Relaxed structures: P42/mnm V8N(110) on P63/mmc K3Sb(10-11)

2 cells of V8N(110) on 1 of K3Sb(10-11), with [001] along [1-210]; the film is strained by +2.1% and −3.0% in the plane and +0.5% along its normal. The learned potential PET-MAD placed the film on the substrate, for up to three pairs of terminations. DFT then relaxed up to 6 Å on each side of the interface, with the rest of the substrate held and the rest of the film rigid, and the same atoms of each slab alone.

The interface (30 K, 8 N, 10 Sb and 64 V atoms), relaxed in r2SCAN+rVV10:
112
Lattice="6.0301 0 0 -3.015 11.8999 0 0 0 50.4" pbc="T T F"
K -0.014 7.343 7.606
K 3.014 10.75 7.82
K 3.013 2.53 7.959
Sb -0.003 4.273 9.039
Sb -0.002 10.631 9.539
K 3.011 5.35 10.32
K -0.002 1.24 10.589
K 0.001 7.486 11.358
K 3.011 9.811 11.874
K 3.015 0.331 12.785
K 0 4.295 12.787
Sb 3.015 6.663 13.567
Sb 0 1.095 14.349
K 3.015 3.463 15.13
K 0 7.427 15.131
K 3.015 9.795 15.912
K 3.015 0.254 16.697
K 0 2.623 17.478
K 3.015 6.586 17.479
Sb 0 8.954 18.26
Sb 3.015 3.387 19.042
K 0 5.755 19.822
K 3.015 9.718 19.824
K 3.015 0.187 20.605
K 0 2.546 21.39
K 3.015 4.914 22.17
K 0 8.878 22.172
Sb 3.015 11.246 22.952
Sb 0 5.678 23.734
K 3.015 0.11 24.516
K 3.015 8.046 24.515
K -0.005 2.478 25.338
K 3.02 4.723 25.721
K 3.015 11.218 26.831
Sb 2.994 1.709 27.425
K 0.005 6.961 27.536
Sb 3.03 8.231 28.858
K -0.008 10.62 29.274
K -0.041 1.984 29.439
K 2.95 4.596 29.4
V -1.53 7.66 31.12
V 1.579 7.665 31.122
N 1.529 1.695 32.104
N 4.56 1.694 32.103
V 3.04 9.591 32.238
V 0.025 5.689 32.252
N 0.024 7.611 32.285
V 0.025 9.557 32.338
V 3.045 0.439 32.445
V 3.044 5.693 32.363
N 3.04 7.649 32.369
V 0.03 0.433 32.48
V 3.045 2.94 32.461
V 0.029 2.959 32.496
V -1.472 7.637 33.708
V 1.524 7.636 33.708
V 1.53 4.647 33.935
V 4.555 4.646 33.935
V -1.493 10.632 33.916
V 1.545 10.632 33.916
V 1.543 1.686 34.187
V 4.544 1.686 34.186
V 0.027 6.101 35.335
V 3.041 6.1 35.328
V 0.027 9.178 35.313
V 3.042 9.178 35.326
V 0.027 0.162 35.455
V 3.042 0.166 35.461
V 0.028 3.215 35.458
V 3.044 3.209 35.467
V -1.481 7.641 36.548
V 1.534 7.641 36.548
V 1.536 4.722 36.862
V 4.551 4.722 36.862
V -1.481 10.556 36.862
V 1.534 10.556 36.862
V 1.535 1.691 37.089
V 4.55 1.691 37.089
N 0.027 1.69 38.442
N 3.043 1.69 38.442
V 0.028 3.586 38.433
V 3.043 3.586 38.433
V 0.027 11.695 38.434
V 3.042 11.695 38.434
V 0.025 6.307 38.469
V 3.04 6.307 38.469
N -1.483 7.64 38.472
N 1.532 7.64 38.472
V 0.027 8.974 38.47
V 3.042 8.974 38.47
V 1.534 1.69 39.824
V 4.55 1.69 39.824
V 1.536 4.744 40.043
V 4.552 4.744 40.043
V -1.479 10.535 40.043
V 1.536 10.535 40.043
V -1.481 7.638 40.407
V 1.534 7.638 40.407
V 0.029 0.196 41.394
V 3.045 0.196 41.394
V 0.028 3.177 41.394
V 3.044 3.177 41.394
V 0.027 6.062 41.622
V 3.042 6.062 41.622
V 0.029 9.213 41.623
V 3.044 9.213 41.623
V 1.535 1.686 42.723
V 4.55 1.686 42.723
V 1.533 4.476 42.81
V 4.548 4.476 42.81
V -1.479 10.793 42.81
V 1.536 10.793 42.81

The slab of P63/mmc K3Sb(10-11) alone (30 K and 10 Sb atoms), relaxed in r2SCAN+rVV10:
40
Lattice="6.0301 0 0 -3.015 11.8999 0 0 0 35.84" pbc="T T F"
K -0.014 7.343 6.88
K 3.014 10.75 7.093
K 3.013 2.53 7.232
Sb -0.003 4.273 8.312
Sb -0.002 10.631 8.812
K 3.011 5.35 9.593
K -0.002 1.24 9.863
K 0.001 7.486 10.631
K 3.011 9.811 11.147
K 3.015 0.331 12.058
K 0 4.295 12.06
Sb 3.015 6.663 12.84
Sb 0 1.095 13.623
K 3.015 3.463 14.403
K 0 7.427 14.405
K 3.015 9.795 15.185
K 3.015 0.254 15.97
K 0 2.623 16.751
K 3.015 6.586 16.752
Sb 0 8.954 17.533
Sb 3.015 3.387 18.315
K 0 5.755 19.096
K 3.015 9.718 19.097
K 3.015 0.187 19.878
K 0 2.546 20.663
K 3.015 4.914 21.443
K 0 8.878 21.445
Sb 3.015 11.246 22.225
Sb 0 5.678 23.008
K 3.015 0.11 23.79
K 3.015 8.046 23.788
K 0 2.523 24.692
K 3.013 4.848 25.198
K 3.012 11.098 25.978
K 0.002 6.986 26.255
Sb 3.016 1.716 27.043
Sb 3.018 8.067 27.54
K 0.001 9.816 28.607
K 0.004 1.59 28.749
K 3.022 4.992 28.96

The strained slab of P42/mnm V8N(110) alone (8 N and 64 V atoms), relaxed in r2SCAN+rVV10:
72
Lattice="6.0301 0 0 -3.015 11.8999 0 0 0 25.6" pbc="T T F"
V -1.481 7.636 6.988
V 1.533 7.635 6.988
N 1.535 1.688 7.885
N 4.551 1.688 7.885
V 0.027 5.699 8.111
V 3.042 5.698 8.112
V 0.026 9.578 8.11
V 3.041 9.578 8.11
V 0.029 0.438 8.226
V 3.044 0.438 8.226
V 0.027 2.938 8.226
V 3.042 2.938 8.226
N 0.026 7.638 8.164
N 3.041 7.638 8.163
V -1.481 7.639 9.549
V 1.534 7.639 9.549
V 1.535 4.633 9.705
V 4.551 4.633 9.706
V -1.48 10.643 9.705
V 1.535 10.643 9.705
V 1.536 1.688 9.955
V 4.551 1.688 9.956
V 0.028 6.094 11.137
V 3.043 6.094 11.137
V 0.028 9.184 11.137
V 3.043 9.184 11.137
V 0.028 0.165 11.239
V 3.043 0.165 11.239
V 0.03 3.212 11.238
V 3.045 3.211 11.238
V -1.48 7.639 12.347
V 1.535 7.639 12.347
V 1.538 4.721 12.653
V 4.553 4.721 12.653
V -1.479 10.556 12.653
V 1.536 10.556 12.653
V 1.537 1.69 12.88
V 4.552 1.69 12.88
N 0.029 1.69 14.233
N 3.045 1.69 14.233
V 0.03 3.585 14.224
V 3.045 3.585 14.224
V 0.029 11.694 14.225
V 3.044 11.694 14.225
V 0.027 6.307 14.26
V 3.042 6.307 14.26
N -1.481 7.639 14.263
N 1.534 7.639 14.263
V 0.029 8.973 14.261
V 3.044 8.973 14.261
V 1.536 1.689 15.615
V 4.551 1.689 15.615
V 1.538 4.744 15.834
V 4.554 4.744 15.834
V -1.477 10.534 15.834
V 1.538 10.534 15.834
V -1.479 7.637 16.198
V 1.536 7.637 16.198
V 0.031 0.196 17.184
V 3.046 0.196 17.184
V 0.03 3.177 17.185
V 3.046 3.177 17.185
V 0.029 6.061 17.413
V 3.044 6.061 17.413
V 0.031 9.212 17.414
V 3.046 9.212 17.414
V 1.537 1.685 18.514
V 4.552 1.685 18.514
V 1.535 4.476 18.601
V 4.55 4.476 18.601
V -1.477 10.793 18.601
V 1.538 10.793 18.601

The interface (30 K, 8 N, 10 Sb and 64 V atoms), relaxed in r2SCAN+rVV10:
112
Lattice="6.0301 0 0 -3.015 11.8999 0 0 0 48" pbc="T T F"
K -0.014 7.343 6.816
K 3.014 10.75 7.03
K 3.013 2.53 7.168
Sb -0.003 4.273 8.249
Sb -0.002 10.631 8.748
K 3.011 5.35 9.53
K -0.002 1.24 9.799
K 0.001 7.486 10.567
K 3.011 9.811 11.083
K 3.015 0.331 11.995
K 0 4.295 11.996
Sb 3.015 6.663 12.777
Sb 0 1.095 13.559
K 3.015 3.463 14.34
K 0 7.427 14.341
K 3.015 9.795 15.122
K 3.015 0.254 15.907
K 0 2.623 16.687
K 3.015 6.586 16.689
Sb 0 8.954 17.469
Sb 3.015 3.387 18.251
K 0 5.755 19.032
K 3.015 9.718 19.034
K 3.015 0.187 19.814
K 0 2.546 20.599
K 3.015 4.914 21.38
K 0 8.878 21.381
Sb 3.015 11.246 22.162
Sb 0 5.678 22.944
K 3.015 0.11 23.726
K 3.015 8.046 23.724
K 0.005 2.303 24.311
K 3.015 4.691 24.883
K -0.001 6.583 26.331
K 3.007 11.322 26.343
K -0.007 9.708 26.906
Sb 3.007 1.219 26.993
Sb 3.013 7.972 27.438
K -0.012 3.083 27.975
K 3.001 4.235 28.268
V 4.461 0.397 29.548
V 1.545 0.394 29.55
V -1.512 6.853 29.659
V 1.513 6.865 29.654
V -1.756 9.519 29.652
V 1.727 9.533 29.652
V 3.006 1.964 30.813
V 0 5.237 30.828
V -0.009 1.926 30.882
V 3.007 5.287 31.009
V -0.007 8.122 31.041
V -0.011 11.032 30.989
V 3.006 11.05 31.074
V 3.008 8.082 31.15
V 1.485 3.608 32.036
V 4.53 3.608 32.035
V 1.505 0.697 32.385
V 4.51 0.699 32.385
V -1.5 6.532 32.435
V 1.49 6.533 32.435
V -1.506 9.587 32.634
V 1.491 9.588 32.633
V -0.007 2.274 33.968
V 3.008 2.279 33.971
N 1.501 3.607 33.98
N 4.517 3.607 33.979
V -0.006 4.941 33.972
V 3.01 4.942 33.979
V -0.007 7.68 34.013
V 3.008 7.682 34.04
N -0.007 9.575 34.021
N 3.008 9.571 34.015
V -0.007 11.465 34.005
V 3.008 11.462 34.021
V -1.515 9.566 35.371
V 1.5 9.566 35.371
V 1.502 0.7 35.6
V 4.517 0.7 35.6
V -1.515 6.531 35.596
V 1.5 6.531 35.596
V 1.501 3.615 35.924
V 4.516 3.615 35.924
V -0.006 8.044 36.986
V 3.009 8.044 36.986
V -0.006 11.083 36.989
V 3.009 11.083 36.989
V -0.006 2.08 37.134
V 3.009 2.08 37.134
V -0.006 5.15 37.132
V 3.009 5.15 37.132
V -1.514 9.562 38.263
V 1.501 9.562 38.263
V 1.499 0.597 38.535
V 4.514 0.597 38.535
V -1.514 6.627 38.536
V 1.501 6.627 38.536
V 1.501 3.617 38.719
V 4.516 3.617 38.719
V -0.013 8.287 39.985
V 3.002 8.287 39.985
V -0.013 10.84 39.984
V 3.002 10.84 39.984
N -0.006 3.613 40.07
N 3.009 3.613 40.07
V -0.006 1.669 40.157
V 3.009 1.669 40.157
V -0.006 5.557 40.157
V 3.009 5.557 40.157
N -1.523 9.563 40.318
N 1.492 9.563 40.318
V 1.503 3.608 41.258
V 4.518 3.608 41.258

The strained slab of P42/mnm V8N(110) alone (8 N and 64 V atoms), relaxed in r2SCAN+rVV10:
72
Lattice="6.0301 0 0 -3.015 11.8999 0 0 0 25.6" pbc="T T F"
V 1.497 0.462 6.999
V 4.511 0.462 6.999
V -1.511 6.756 6.997
V 1.505 6.756 6.997
V -1.514 9.557 7.137
V 1.5 9.557 7.137
V -0.009 2.068 8.129
V 3.006 2.068 8.129
V -0.004 5.153 8.129
V 3.011 5.153 8.128
V -0.005 8.037 8.41
V 3.01 8.037 8.41
V -0.008 11.084 8.411
V 3.007 11.084 8.411
V 1.501 3.611 9.428
V 4.516 3.611 9.428
V 1.501 0.723 9.752
V 4.516 0.723 9.752
V -1.514 6.5 9.751
V 1.501 6.5 9.751
V -1.514 9.562 9.973
V 1.501 9.562 9.973
V -0.007 2.269 11.317
V 3.008 2.269 11.318
V -0.005 4.954 11.316
V 3.01 4.954 11.316
N 1.501 3.611 11.356
N 4.516 3.611 11.356
V -0.007 7.669 11.366
V 3.008 7.669 11.366
N -0.007 9.562 11.353
N 3.009 9.562 11.353
V -0.006 11.455 11.367
V 3.009 11.455 11.367
V -1.514 9.562 12.72
V 1.501 9.562 12.72
V 1.502 0.696 12.948
V 4.517 0.696 12.948
V -1.514 6.527 12.945
V 1.501 6.527 12.945
V 1.501 3.611 13.272
V 4.516 3.611 13.272
V -0.006 8.04 14.334
V 3.009 8.04 14.334
V -0.005 11.079 14.337
V 3.01 11.079 14.337
V -0.005 2.076 14.482
V 3.01 2.076 14.482
V -0.005 5.146 14.48
V 3.01 5.146 14.48
V -1.513 9.558 15.612
V 1.502 9.558 15.612
V 1.5 0.593 15.884
V 4.515 0.593 15.884
V -1.514 6.623 15.884
V 1.501 6.623 15.884
V 1.502 3.613 16.067
V 4.517 3.613 16.067
V -0.013 8.283 17.333
V 3.003 8.283 17.333
V -0.013 10.836 17.332
V 3.002 10.836 17.332
N -0.006 3.609 17.418
N 3.009 3.609 17.418
V -0.005 1.665 17.505
V 3.01 1.665 17.505
V -0.005 5.553 17.506
V 3.01 5.553 17.506
N -1.522 9.56 17.666
N 1.493 9.56 17.666
V 1.503 3.604 18.606
V 4.518 3.604 18.606

The interface (30 K, 8 N, 10 Sb and 64 V atoms), relaxed in r2SCAN+rVV10:
112
Lattice="6.0301 0 0 -3.015 11.8999 0 0 0 48" pbc="T T F"
K -0.014 7.343 6.778
K 3.014 10.75 6.992
K 3.013 2.53 7.131
Sb -0.003 4.273 8.211
Sb -0.002 10.631 8.711
K 3.011 5.35 9.492
K -0.002 1.24 9.761
K 0.001 7.486 10.53
K 3.011 9.811 11.046
K 3.015 0.331 11.957
K 0 4.295 11.959
Sb 3.015 6.663 12.739
Sb 0 1.095 13.521
K 3.015 3.463 14.302
K 0 7.427 14.303
K 3.015 9.795 15.084
K 3.015 0.254 15.869
K 0 2.623 16.65
K 3.015 6.586 16.651
Sb 0 8.954 17.432
Sb 3.015 3.387 18.214
K 0 5.755 18.994
K 3.015 9.718 18.996
K 3.015 0.187 19.777
K 0 2.546 20.562
K 3.015 4.914 21.342
K 0 8.878 21.344
Sb 3.015 11.246 22.124
Sb 0 5.678 22.906
K 3.015 0.11 23.689
K 3.015 8.046 23.687
K 0.003 2.271 24.359
K 3.009 4.662 24.892
K -0.016 6.815 26.189
K 2.991 11.453 26.727
Sb 2.986 1.457 26.887
K -0.026 9.968 26.9
Sb 2.993 8.066 27.507
K -0.052 3.261 28
K 2.966 4.341 28.381
V -1.428 6.83 29.515
V 1.381 6.834 29.515
V 1.592 0.816 29.642
V 4.391 0.783 29.637
V -1.567 9.166 29.74
V 1.523 9.173 29.74
N 1.489 3.567 30.783
N 4.501 3.575 30.787
V -0.022 11.353 30.928
V 2.997 11.366 30.912
V -0.018 4.844 31.026
N -0.021 9.445 30.977
N 2.994 9.433 31.026
V -0.024 2.219 31.144
V 2.998 2.237 31.155
V 2.996 4.837 31.214
V 2.993 7.507 31.174
V -0.022 7.562 31.203
V -1.535 9.516 32.428
V 1.495 9.516 32.427
V 1.478 0.607 32.59
V 4.513 0.608 32.589
V -1.532 6.394 32.725
V 1.494 6.392 32.723
V 1.476 3.501 32.869
V 4.517 3.502 32.871
V -0.018 11.032 34.048
V 2.997 11.028 34.042
V -0.017 7.962 34.08
V 2.997 7.952 34.069
V -0.018 2.002 34.17
V 2.998 1.997 34.169
V -0.017 5.035 34.179
V 2.998 5.029 34.184
V -1.522 9.493 35.272
V 1.493 9.493 35.272
V 1.492 0.511 35.598
V 4.507 0.511 35.598
V -1.522 6.577 35.598
V 1.493 6.577 35.598
V 1.491 3.545 35.775
V 4.506 3.545 35.775
N -0.017 3.544 37.135
N 2.998 3.544 37.135
V -0.016 1.66 37.176
V 2.999 1.66 37.176
V -0.016 5.429 37.176
V 2.999 5.429 37.176
V -0.017 8.161 37.219
V 2.998 8.161 37.219
N -1.524 9.496 37.202
N 1.491 9.496 37.202
V -0.015 10.83 37.221
V 3 10.83 37.221
V 1.49 3.547 38.537
V 4.505 3.547 38.537
V 1.493 0.508 38.765
V 4.508 0.508 38.765
V -1.522 6.578 38.766
V 1.493 6.578 38.766
V -1.524 9.491 39.123
V 1.491 9.491 39.123
V -0.017 2.064 40.142
V 2.998 2.064 40.142
V -0.015 5.022 40.145
V 3 5.022 40.145
V -0.019 7.825 40.194
V 2.996 7.825 40.194
V -0.016 11.155 40.192
V 2.999 11.155 40.192
V 1.487 3.537 41.303
V 4.502 3.537 41.303

The strained slab of P42/mnm V8N(110) alone (8 N and 64 V atoms), relaxed in r2SCAN+rVV10:
72
Lattice="6.0301 0 0 -3.015 11.8999 0 0 0 25.6" pbc="T T F"
V 1.492 0.481 6.978
V 4.507 0.48 6.977
V -1.525 6.616 6.981
V 1.49 6.614 6.982
V -1.524 9.509 7.147
V 1.49 9.51 7.148
N 1.49 3.552 8.126
N 4.505 3.552 8.126
V -0.018 2.255 8.381
V 2.997 2.255 8.381
V -0.017 4.852 8.384
V 2.998 4.852 8.384
V -0.018 7.595 8.415
V 2.997 7.596 8.414
N -0.017 9.504 8.357
N 2.998 9.504 8.356
V -0.016 11.413 8.419
V 2.999 11.412 8.419
V -1.525 9.503 9.79
V 1.49 9.503 9.79
V 1.49 0.692 9.982
V 4.505 0.692 9.982
V -1.525 6.417 9.98
V 1.49 6.417 9.98
V 1.49 3.554 10.183
V 4.505 3.554 10.183
V -0.017 7.96 11.392
V 2.998 7.961 11.392
V -0.017 11.046 11.393
V 2.998 11.046 11.393
V -0.017 2.043 11.489
V 2.998 2.043 11.489
V -0.018 5.066 11.489
V 2.997 5.066 11.489
V -1.524 9.503 12.592
V 1.491 9.503 12.592
V 1.49 0.521 12.918
V 4.505 0.521 12.918
V -1.523 6.586 12.917
V 1.492 6.586 12.917
V 1.489 3.555 13.094
V 4.504 3.555 13.094
V -0.017 1.669 14.496
V 2.998 1.669 14.496
N -0.018 3.554 14.455
N 2.997 3.554 14.455
V -0.017 5.439 14.495
V 2.998 5.439 14.495
V -0.018 8.17 14.539
V 2.997 8.17 14.539
N -1.526 9.505 14.522
N 1.489 9.505 14.522
V -0.016 10.839 14.54
V 2.999 10.839 14.54
V 1.489 3.557 15.856
V 4.504 3.557 15.856
V 1.491 0.517 16.085
V 4.506 0.517 16.085
V -1.523 6.587 16.085
V 1.492 6.587 16.085
V -1.526 9.5 16.443
V 1.489 9.5 16.443
V -0.019 2.074 17.462
V 2.996 2.074 17.462
V -0.017 5.031 17.464
V 2.998 5.031 17.464
V -0.02 7.834 17.514
V 2.995 7.834 17.514
V -0.017 11.165 17.511
V 2.998 11.165 17.511
V 1.485 3.547 18.622
V 4.501 3.547 18.622
